Relaxed surfaces of HfCuGe (Pnma)

Miller indices refer to the conventional cell with roughly a = 6.5 Å, b = 3.9 Å, c = 7.3 Å. A slab's termination, or an adsorbate's site, needn't be the most stable one. Unless it was free, the lattice is the bulk crystal's, which may come from another functional.

A (210) slab (20 Cu, 20 Ge and 20 Hf atoms), relaxed in r2SCAN:
60
Lattice="7.3738 0 0 0 10.2076 0 0 0 26.5394" pbc="T T F"
Ge 6.495 2.402 7.462
Ge 4.566 7.506 7.462
Hf 5.186 4.849 7.846
Hf 5.875 9.952 7.846
Cu 4.109 1.851 8.155
Cu 6.951 6.955 8.155
Cu 0.466 4.334 8.361
Cu 3.221 9.438 8.361
Ge 2.823 3.823 8.734
Ge 0.863 8.926 8.734
Hf 1.35 1.459 8.825
Hf 2.337 6.563 8.825
Ge 4.485 0.355 10.095
Ge 6.576 5.459 10.095
Hf 5.956 2.773 10.246
Hf 5.104 7.877 10.246
Cu 4.165 4.941 10.542
Cu 6.895 10.045 10.542
Cu 3.155 2.206 10.898
Cu 0.532 7.309 10.898
Hf 1.417 4.388 11.299
Hf 2.27 9.491 11.299
Ge 0.78 1.675 11.505
Ge 2.907 6.779 11.505
Ge 4.446 3.425 12.533
Ge 6.615 8.529 12.533
Hf 5.115 0.716 12.748
Hf 5.946 5.82 12.748
Cu 6.81 2.959 13.061
Cu 4.25 8.063 13.061
Cu 0.563 0.09 13.478
Cu 3.124 5.194 13.478
Hf 2.259 2.332 13.792
Hf 1.428 7.436 13.792
Ge 0.759 4.727 14.007
Ge 2.928 9.831 14.007
Ge 6.594 1.373 15.035
Ge 4.467 6.477 15.035
Hf 5.103 3.765 15.24
Hf 5.957 8.869 15.24
Cu 4.219 0.843 15.641
Cu 6.842 5.947 15.641
Cu 0.478 3.211 15.997
Cu 3.208 8.315 15.997
Hf 1.418 0.276 16.294
Hf 2.269 5.379 16.294
Ge 2.889 2.693 16.444
Ge 0.798 7.797 16.444
Hf 6.024 1.589 17.714
Hf 5.036 6.693 17.714
Ge 6.51 4.33 17.805
Ge 4.55 9.434 17.805
Cu 4.153 3.818 18.178
Cu 6.908 8.922 18.178
Cu 3.264 1.198 18.385
Cu 0.423 6.301 18.385
Hf 1.499 3.304 18.694
Hf 2.188 8.408 18.694
Ge 0.879 0.647 19.078
Ge 2.808 5.751 19.078

A (112) slab (20 Cu, 20 Ge and 20 Hf atoms), relaxed in r2SCAN:
60
Lattice="7.5838 0 0 -3.4804 9.9887 0 0 0 26.2803" pbc="T T F"
Ge 4.44 7.242 7.482
Ge 1.407 9.914 7.539
Cu 6.373 1.791 7.706
Cu 3.521 5.008 7.929
Hf 0.826 4.022 8.037
Hf -1.08 8.941 7.986
Cu -0.85 6.237 8.242
Ge 1.074 1.317 8.436
Hf 1.781 7.216 8.482
Hf 3.651 2.223 8.574
Ge 5.743 4.05 8.618
Cu 3.681 9.335 8.667
Cu 0.939 9.724 9.96
Ge 2.377 5.016 10.06
Hf 6.415 1.751 10.347
Hf 4.541 6.817 10.258
Ge -0.407 7.729 10.28
Cu 1.587 2.749 10.439
Cu 4.569 3.994 10.781
Hf -0.295 4.988 10.902
Hf -1.901 9.975 10.999
Ge 3.081 9.022 11.061
Ge 3.791 1.753 11.305
Cu 1.749 7.03 11.336
Ge 0.316 2.755 12.487
Cu -1.13 7.48 12.539
Ge 5.104 5.505 12.655
Hf 2.495 4.521 12.796
Hf 0.884 9.477 12.835
Cu 7.139 0.53 12.954
Cu 2.497 1.743 13.327
Hf 5.271 2.784 13.445
Hf 3.66 7.74 13.485
Ge 1.051 6.756 13.625
Cu -0.299 4.782 13.741
Ge -1.745 9.506 13.793
Cu 4.406 5.231 14.944
Ge 5.845 0.52 14.975
Ge 3.074 3.239 15.22
Hf 0.472 2.286 15.282
Hf -1.133 7.274 15.379
Cu 1.586 8.268 15.499
Cu -3.015 9.512 15.842
Hf 3.221 0.522 15.933
Ge -1.021 4.533 16
Hf 1.615 5.444 16.022
Ge 3.778 7.246 16.221
Cu 5.216 2.537 16.321
Cu 2.474 2.926 17.614
Hf 5.985 0.05 17.706
Ge 0.412 8.212 17.662
Ge 0.978 0.956 17.844
Hf 4.374 5.046 17.798
Cu -0.579 6.024 18.038
Hf -2.255 8.239 18.243
Hf -0.348 3.321 18.295
Cu 2.634 7.253 18.351
Cu 3.263 0.482 18.574
Ge 4.748 2.348 18.741
Ge 1.715 5.02 18.798

A (101) slab (12 Cu, 12 Ge and 12 Hf atoms), relaxed in r2SCAN:
36
Lattice="3.9446 0 0 0 9.8146 0 0 0 28.7028" pbc="T T F"
Ge 2.958 7.02 7.709
Cu 0.986 2.2 7.766
Cu 0.986 5.844 8.3
Ge 2.958 0.984 8.489
Hf 0.986 8.749 8.534
Hf 2.958 3.858 8.56
Ge 0.986 4.521 10.404
Hf 2.958 6.542 10.409
Hf 0.986 1.738 10.459
Cu 2.958 9.537 10.656
Ge 0.986 8.327 11.3
Cu 2.958 3.724 11.484
Cu 0.986 6.1 12.385
Ge 2.958 1.497 12.498
Cu 0.986 0.3 13.122
Hf 2.958 8.083 13.359
Hf 0.986 3.254 13.472
Ge 2.958 5.297 13.497
Hf 2.958 1.02 15.231
Ge 0.986 8.793 15.206
Hf 0.986 6.007 15.344
Cu 2.958 3.974 15.58
Ge 0.986 2.778 16.205
Cu 2.958 7.99 16.317
Cu 0.986 0.551 17.219
Ge 2.958 5.763 17.403
Cu 0.986 4.553 18.047
Hf 2.958 2.536 18.244
Hf 0.986 7.547 18.294
Ge 2.958 9.569 18.299
Hf 0.986 0.417 20.142
Ge 0.986 3.291 20.213
Hf 2.958 5.34 20.169
Cu 2.958 8.246 20.403
Cu 2.958 2.075 20.937
Ge 0.986 7.069 20.994

A (211) slab (20 Cu, 20 Ge and 20 Hf atoms), relaxed in r2SCAN:
60
Lattice="8.3625 0 0 -3.7213 9.505 0 0 0 26.0591" pbc="T T F"
Ge 6.27 3.996 7.742
Cu -0.036 8.544 7.756
Ge 2.128 3.723 7.943
Cu 4.174 5.169 8.215
Hf 1.729 6.49 8.191
Hf -0.583 1.771 8.336
Cu 4.103 7.951 8.291
Ge -2.206 9.439 8.344
Hf 4.339 2.217 8.464
Ge 2.125 9.334 8.453
Hf -1.803 6.672 8.553
Cu 0.009 4.355 8.998
Cu 1.896 1.909 9.779
Ge 4.355 6.479 10.249
Hf -0.194 9.1 10.417
Ge 0.198 6.298 10.456
Cu 6.069 1.141 10.583
Hf 5.921 4.198 10.589
Cu 2.29 7.698 10.605
Hf 2.441 4.569 10.694
Hf -3.575 9.266 10.83
Ge -0.185 2.537 10.902
Ge 3.996 2.28 11.155
Cu -1.901 6.863 11.464
Cu 0.038 4.509 12.25
Ge 2.523 9.073 12.563
Hf 1.739 2.111 12.835
Ge -1.655 8.84 12.793
Cu 4.142 0.618 13.047
Cu 4.221 3.796 13.013
Hf 4.036 6.766 12.974
Hf 0.605 7.153 13.085
Hf 6.624 2.303 13.224
Ge 6.296 5.079 13.266
Ge 2.118 4.846 13.496
Cu 4.604 9.41 13.809
Cu -1.82 7.056 14.595
Ge 4.367 2.134 14.904
Ge 0.185 1.877 15.157
Hf -0.146 4.653 15.229
Hf 2.2 9.35 15.366
Hf 2.442 0.216 15.47
Cu 2.294 3.273 15.476
Cu 2.351 6.221 15.454
Hf 4.835 4.819 15.642
Ge 4.444 7.621 15.603
Ge 0.287 7.44 15.81
Cu 6.466 2.505 16.28
Cu -0.009 0.059 17.062
Hf -1.918 7.247 17.506
Hf 4.024 2.197 17.595
Ge 2.517 4.585 17.606
Hf 0.583 2.643 17.723
Ge -1.515 4.48 17.715
Cu 0.538 5.968 17.768
Cu 0.467 8.75 17.844
Hf 2.912 7.429 17.869
Ge 6.234 0.691 18.116
Ge 2.092 0.418 18.317
Cu 4.677 5.375 18.303

A (013) slab (20 Cu, 20 Ge and 20 Hf atoms), relaxed in r2SCAN:
60
Lattice="6.4772 0 0 0 13.9431 0 0 0 24.0604" pbc="T T F"
Ge 1.533 3.642 7.485
Ge 1.706 10.614 7.485
Hf 0.05 1.336 7.788
Cu 1.011 6 7.837
Ge 5.017 6.326 7.821
Hf 3.189 8.308 7.788
Cu 2.228 12.971 7.837
Ge 4.699 13.298 7.821
Cu 5.584 3.95 7.911
Cu 4.132 10.921 7.911
Hf 3.285 1.651 8.305
Hf 6.431 8.623 8.305
Hf 3.17 4.887 9.321
Hf 0.068 11.859 9.321
Cu 1.117 2.835 9.845
Cu 2.121 9.807 9.845
Ge 1.43 0.376 9.89
Ge 1.809 7.348 9.89
Cu 5.322 0.445 10.047
Ge 5.031 2.88 10.004
Cu 4.394 7.416 10.047
Ge 4.685 9.851 10.004
Hf 6.383 5.374 10.342
Hf 3.333 12.345 10.342
Hf 3.173 1.578 11.72
Hf 0.066 8.549 11.72
Ge 1.827 4.063 11.808
Ge 1.412 11.035 11.808
Cu 4.326 4.178 11.985
Cu 5.39 11.149 11.985
Cu 2.152 6.417 12.076
Cu 1.087 13.389 12.076
Hf 6.412 2.046 12.34
Ge 4.65 6.532 12.252
Hf 3.304 9.017 12.34
Ge 5.065 13.504 12.252
Hf 0.094 5.222 13.719
Hf 3.145 12.193 13.719
Cu 2.083 3.179 14.014
Cu 1.156 10.151 14.014
Ge 1.792 0.744 14.056
Ge 1.447 7.716 14.056
Cu 4.356 0.789 14.216
Ge 4.668 3.247 14.17
Cu 5.36 7.76 14.216
Ge 5.048 10.219 14.17
Hf 3.307 5.708 14.74
Hf 6.409 12.68 14.74
Hf 0.046 1.973 15.755
Hf 3.193 8.944 15.755
Cu 0.893 6.646 16.149
Cu 2.346 13.617 16.149
Ge 1.46 4.269 16.239
Cu 5.466 4.596 16.223
Ge 1.778 11.241 16.239
Cu 4.249 11.567 16.223
Hf 3.288 2.288 16.272
Hf 6.428 9.259 16.272
Ge 4.944 6.953 16.576
Ge 4.772 13.925 16.576

A (212) slab (20 Cu, 20 Ge and 20 Hf atoms), relaxed in r2SCAN:
60
Lattice="9.8146 0 0 4.2747 9.2694 0 0 0 25.3142" pbc="T T F"
Ge 5.866 0.251 7.418
Hf 7.509 2.345 7.958
Cu 4.588 2.124 8.269
Ge 3.291 6.746 8.265
Cu 12.447 9.069 8.349
Ge 9.552 4.321 8.428
Hf 10.403 7.004 8.354
Cu 10.098 1.923 8.646
Hf 2.496 4.215 8.947
Cu 8.136 8.581 8.94
Ge 2.608 1.415 9.313
Hf 5.24 8.519 9.369
Ge 5.831 3.758 9.476
Hf 7.564 5.954 9.769
Cu 4.591 5.719 10.054
Hf 6.059 0.917 10.268
Ge 8.769 0.872 10.443
Cu 8.112 3.213 10.458
Cu 10.253 5.25 10.697
Hf 12.349 7.493 10.937
Ge 9.566 7.588 10.852
Cu 3.963 2.721 10.952
Hf 10.824 2.597 11.379
Ge 2.74 4.746 11.621
Ge 5.778 7.067 11.633
Hf 3.243 0.004 11.784
Cu 4.581 9.066 12.172
Hf 6.022 4.307 12.251
Ge 8.809 4.238 12.505
Cu 8 6.509 12.481
Ge 5.281 1.675 12.809
Cu 10.364 8.673 12.833
Hf 8.067 1.605 13.063
Cu 3.968 6.116 13.143
Hf 10.847 5.908 13.53
Ge 1.534 1.166 13.693
Ge 12.586 8.115 13.681
Hf 3.265 3.315 13.936
Cu 10.126 3.191 14.362
Hf 6.015 7.688 14.377
Ge 8.798 7.593 14.463
Cu 3.836 0.662 14.617
Cu 5.978 2.699 14.856
Ge 5.32 5.04 14.871
Hf 8.031 4.995 15.047
Cu 9.499 0.193 15.26
Hf 10.8 9.228 15.545
Ge 8.258 2.155 15.838
Hf 3.31 6.662 15.946
Ge 11.481 4.497 16.001
Hf 1.779 1.698 16.367
Cu 10.228 6.6 16.375
Cu 3.991 3.989 16.668
Ge 4.538 1.591 16.887
Cu 9.501 3.789 17.045
Cu 5.917 6.112 16.965
Hf 7.961 8.178 16.96
Ge 5.258 8.435 17.049
Hf 6.581 3.567 17.357
Ge 8.223 5.661 17.897

A (102) slab (16 Cu, 16 Ge and 16 Hf atoms), relaxed in r2SCAN:
48
Lattice="3.9446 0 0 0 14.9061 0 0 0 27.7239" pbc="T T F"
Cu 0.986 0.713 7.639
Hf 2.958 2.458 7.88
Cu 2.958 8.826 8.496
Ge 2.958 14.763 8.766
Hf 2.958 5.729 8.901
Ge 0.986 7.592 8.875
Ge 2.958 11.107 9.047
Ge 0.986 3.83 9.195
Hf 0.986 12.926 9.447
Cu 0.986 9.967 9.924
Hf 0.986 1.227 10.339
Cu 2.958 3.391 10.615
Cu 0.986 5.949 10.762
Hf 2.958 8.095 11.029
Cu 2.958 14.273 11.216
Hf 2.958 11.316 11.823
Ge 2.958 5.514 12.042
Ge 0.986 13.282 12.178
Ge 2.958 1.64 12.336
Ge 0.986 9.402 12.458
Hf 0.986 3.607 12.65
Cu 0.986 0.67 13.285
Hf 0.986 6.824 13.549
Cu 2.958 9.04 13.832
Cu 0.986 11.495 13.892
Hf 2.958 13.711 14.175
Cu 2.958 4.96 14.439
Hf 2.958 2.022 15.074
Ge 2.958 11.134 15.266
Ge 0.986 3.989 15.388
Ge 2.958 7.253 15.546
Ge 0.986 0.115 15.682
Hf 0.986 9.219 15.901
Cu 0.986 6.262 16.508
Hf 0.986 12.44 16.695
Cu 2.958 14.586 16.962
Cu 0.986 2.238 17.109
Hf 2.958 4.402 17.385
Cu 2.958 10.568 17.8
Hf 2.958 7.61 18.277
Ge 2.958 1.799 18.529
Ge 0.986 9.428 18.677
Ge 2.958 12.943 18.849
Hf 0.986 14.807 18.823
Ge 0.986 5.772 18.958
Cu 0.986 11.71 19.228
Hf 0.986 3.171 19.844
Cu 2.958 4.916 20.085

A (010) slab (12 Cu, 12 Ge and 12 Hf atoms), relaxed in r2SCAN:
36
Lattice="6.4772 0 0 0 7.3738 0 0 0 24.8615" pbc="T T F"
Ge 4.675 4.182 7.333
Ge 1.437 6.878 7.333
Cu 2.152 4.345 7.429
Cu 5.391 6.716 7.429
Hf 3.19 1.626 7.639
Hf 6.428 2.061 7.639
Hf 0.043 5.135 9.338
Hf 3.282 5.926 9.338
Cu 1.104 0.535 9.54
Ge 5.004 0.711 9.476
Ge 1.766 2.976 9.476
Cu 4.343 3.152 9.54
Cu 2.172 4.246 11.44
Ge 4.709 4.483 11.446
Ge 1.47 6.577 11.446
Cu 5.41 6.814 11.44
Hf 3.154 1.416 11.45
Hf 6.392 2.27 11.45
Cu 1.067 0.56 13.421
Ge 5.007 0.796 13.416
Ge 1.769 2.89 13.416
Cu 4.305 3.127 13.421
Hf 0.085 5.103 13.411
Hf 3.324 5.957 13.411
Cu 2.134 4.222 15.321
Cu 5.373 6.838 15.321
Ge 4.712 4.398 15.385
Ge 1.473 6.663 15.385
Hf 3.195 1.448 15.524
Hf 6.434 2.239 15.524
Hf 0.049 5.313 17.222
Hf 3.288 5.748 17.222
Cu 1.086 0.658 17.433
Cu 4.325 3.029 17.433
Ge 5.041 0.496 17.529
Ge 1.802 3.191 17.529

A (001) slab (8 Cu, 8 Ge and 8 Hf atoms), relaxed in r2SCAN:
24
Lattice="3.9446 0 0 0 6.4772 0 0 0 28.6027" pbc="T T F"
Cu 0.986 0.945 7.562
Ge 0.986 4.894 7.68
Hf 2.958 3.123 8.373
Hf 2.958 6.312 9.086
Ge 0.986 1.736 9.876
Cu 0.986 4.254 10.082
Cu 2.958 2.154 11.16
Ge 2.958 4.695 11.372
Hf 0.986 0.059 12.074
Hf 0.986 3.295 12.88
Ge 2.958 1.439 13.545
Cu 2.958 5.359 13.729
Cu 0.986 1.118 14.873
Ge 0.986 5.038 15.058
Hf 2.958 3.182 15.723
Hf 2.958 6.418 16.529
Ge 0.986 1.782 17.231
Cu 0.986 4.324 17.443
Cu 2.958 2.223 18.52
Ge 2.958 4.741 18.726
Hf 0.986 0.165 19.516
Hf 0.986 3.354 20.23
Ge 2.958 1.583 20.922
Cu 2.958 5.532 21.041

A (011) slab (12 Cu, 12 Ge and 12 Hf atoms), relaxed in r2SCAN:
36
Lattice="6.4772 0 0 0 8.3625 0 0 0 24.4073" pbc="T T F"
Ge 1.373 0.008 7.501
Ge 1.865 4.189 7.501
Cu 5.397 0.001 7.603
Cu 4.319 4.182 7.603
Hf 3.128 1.83 8.507
Hf 0.11 6.011 8.507
Hf 0.032 2.417 8.777
Hf 3.207 6.598 8.777
Cu 1.082 0.039 9.917
Ge 4.963 0.216 9.908
Cu 2.157 4.22 9.917
Ge 4.753 4.397 9.908
Ge 1.777 2.128 10.993
Cu 4.348 2.305 11.026
Ge 1.462 6.309 10.993
Cu 5.368 6.486 11.026
Hf 0.08 4.065 12.023
Hf 3.158 8.247 12.023
Hf 6.397 0.576 12.384
Hf 3.319 4.757 12.384
Cu 2.129 2.336 13.381
Ge 4.701 2.514 13.414
Cu 1.11 6.517 13.381
Ge 5.015 6.695 13.414
Ge 1.724 0.244 14.499
Cu 4.32 0.421 14.49
Ge 1.514 4.426 14.499
Cu 5.395 4.603 14.49
Hf 6.446 2.224 15.63
Hf 3.27 6.405 15.63
Hf 3.349 2.812 15.9
Hf 6.367 6.993 15.9
Cu 2.158 0.459 16.805
Cu 1.08 4.64 16.805
Ge 4.612 0.452 16.907
Ge 5.104 4.633 16.907

A (021) slab (24 Cu, 24 Ge and 24 Hf atoms), relaxed in r2SCAN:
72
Lattice="6.4772 0 0 0 15.2659 0 0 0 26.8219" pbc="T T F"
Ge 1.365 15.073 7.508
Cu 5.347 14.891 7.621
Hf 3.162 1.725 8.264
Hf 6.44 2.205 8.412
Ge 1.855 10.943 8.413
Cu 4.307 11.057 8.492
Ge 4.661 4.309 8.602
Cu 2.131 4.376 8.711
Hf 0.096 12.916 9.013
Hf 3.209 13.595 9.146
Ge 1.438 6.854 9.247
Cu 5.426 6.764 9.31
Cu 1.103 0.259 9.896
Ge 4.983 0.418 9.861
Hf 3.128 8.923 9.914
Hf 0.02 9.471 10.023
Ge 1.775 2.604 10.41
Cu 4.343 2.751 10.478
Ge 4.764 11.653 10.733
Hf 0.043 4.729 10.769
Cu 2.176 11.506 10.77
Hf 3.281 5.49 10.938
Ge 1.462 13.743 11.39
Cu 5.368 13.919 11.413
Cu 1.074 7.401 11.607
Ge 4.982 7.613 11.557
Hf 3.157 0.607 11.927
Hf 6.389 1.404 12.142
Ge 1.77 9.699 12.259
Cu 4.345 9.886 12.278
Cu 2.165 3.35 12.607
Ge 4.707 3.568 12.643
Hf 0.087 11.813 12.893
Ge 1.471 5.632 13.146
Hf 3.321 12.599 13.089
Cu 5.403 5.859 13.152
Hf 3.156 7.752 13.733
Cu 1.075 14.491 13.67
Ge 5.006 14.719 13.676
Hf 6.39 8.538 13.929
Ge 1.77 1.516 14.179
Cu 4.313 1.734 14.215
Cu 2.132 10.464 14.544
Ge 4.707 10.652 14.563
Hf 0.089 3.681 14.68
Hf 3.32 4.478 14.895
Cu 5.403 12.95 15.215
Ge 1.496 12.738 15.265
Cu 1.109 6.432 15.409
Ge 5.015 6.608 15.432
Hf 3.197 14.861 15.884
Hf 6.434 0.355 16.053
Ge 1.713 8.698 16.089
Cu 4.301 8.844 16.052
Cu 2.134 2.333 16.344
Ge 4.702 2.481 16.412
Hf 6.457 10.88 16.799
Cu 5.374 4.826 16.926
Hf 3.349 11.428 16.908
Ge 1.494 4.666 16.961
Cu 1.051 13.586 17.512
Ge 5.039 13.497 17.575
Hf 3.268 6.756 17.676
Hf 6.382 7.435 17.809
Cu 4.346 0.709 18.111
Ge 1.816 0.776 18.219
Cu 2.17 9.294 18.33
Hf 0.037 2.88 18.41
Ge 4.622 9.408 18.409
Hf 3.315 3.36 18.557
Cu 1.131 5.46 19.201
Ge 5.112 5.278 19.314

A (213) slab (24 Cu, 24 Ge and 24 Hf atoms), relaxed in r2SCAN:
72
Lattice="10.2076 0 0 -1.0615 10.5243 0 0 0 25" pbc="T T F"
Hf -0.36 7.344 7.71
Hf 0.167 2.076 7.77
Cu 9.386 4.649 7.836
Ge 7.844 2.811 7.928
Ge 2.247 7.748 7.96
Cu 7.318 8.066 7.997
Ge 8.828 9.95 7.962
Ge 4.45 4.481 8.276
Cu 3.043 2.449 8.392
Cu 4.048 9.21 8.493
Hf 1.718 4.996 8.697
Hf 1.234 10.21 8.817
Hf 6.813 5.566 9.181
Hf 7.529 0.376 9.271
Ge 4.727 0.902 9.47
Cu 6.04 2.887 9.476
Cu 3.931 6.555 9.498
Ge 5.769 8.125 9.793
Ge 9.539 5.938 9.956
Ge 1.389 2.626 10.144
Cu 0.069 0.607 10.201
Cu 1.112 7.559 10.151
Hf 8.877 3.248 10.463
Hf 8.474 8.453 10.495
Hf 3.772 3.874 10.966
Hf 3.306 9.019 11.07
Cu 3.054 1.108 11.283
Cu 0.946 4.698 11.404
Ge 0.621 9.63 11.463
Ge 6.455 4.201 11.583
Ge 2.685 6.326 11.648
Ge 8.534 0.839 11.822
Cu 8.197 5.829 11.882
Cu 6.133 9.394 11.861
Hf 5.815 1.488 12.081
Hf 5.381 6.706 12.164
Hf 0.716 2.032 12.836
Hf 0.282 7.25 12.919
Cu 8.108 2.909 13.118
Cu 9.11 9.869 13.139
Ge 7.771 7.9 13.178
Ge 3.412 2.412 13.352
Ge -0.358 4.537 13.417
Ge 4.415 9.633 13.537
Cu 5.151 4.04 13.596
Cu 3.043 7.63 13.717
Hf 1.73 10.244 13.93
Hf 2.326 4.865 14.034
Hf 7.831 0.285 14.505
Hf 7.428 5.491 14.537
Cu 4.986 1.179 14.849
Cu 6.028 8.131 14.798
Ge 4.709 6.112 14.856
Ge 6.766 2.8 15.044
Ge 0.328 0.614 15.206
Cu 2.166 2.184 15.502
Cu 0.057 5.851 15.524
Ge 1.37 7.837 15.53
Hf 8.776 8.362 15.729
Hf 9.492 3.172 15.819
Hf 3.802 9.052 16.183
Hf 4.379 3.743 16.303
Cu 0.988 10.052 16.507
Cu 3.054 6.289 16.608
Ge 1.648 4.258 16.724
Cu 8.987 0.672 17.003
Ge 3.851 0.99 17.04
Ge 6.416 9.313 17.038
Ge 8.461 5.928 17.072
Cu 6.919 4.089 17.164
Hf 5.931 6.662 17.23
Hf 6.457 1.394 17.29
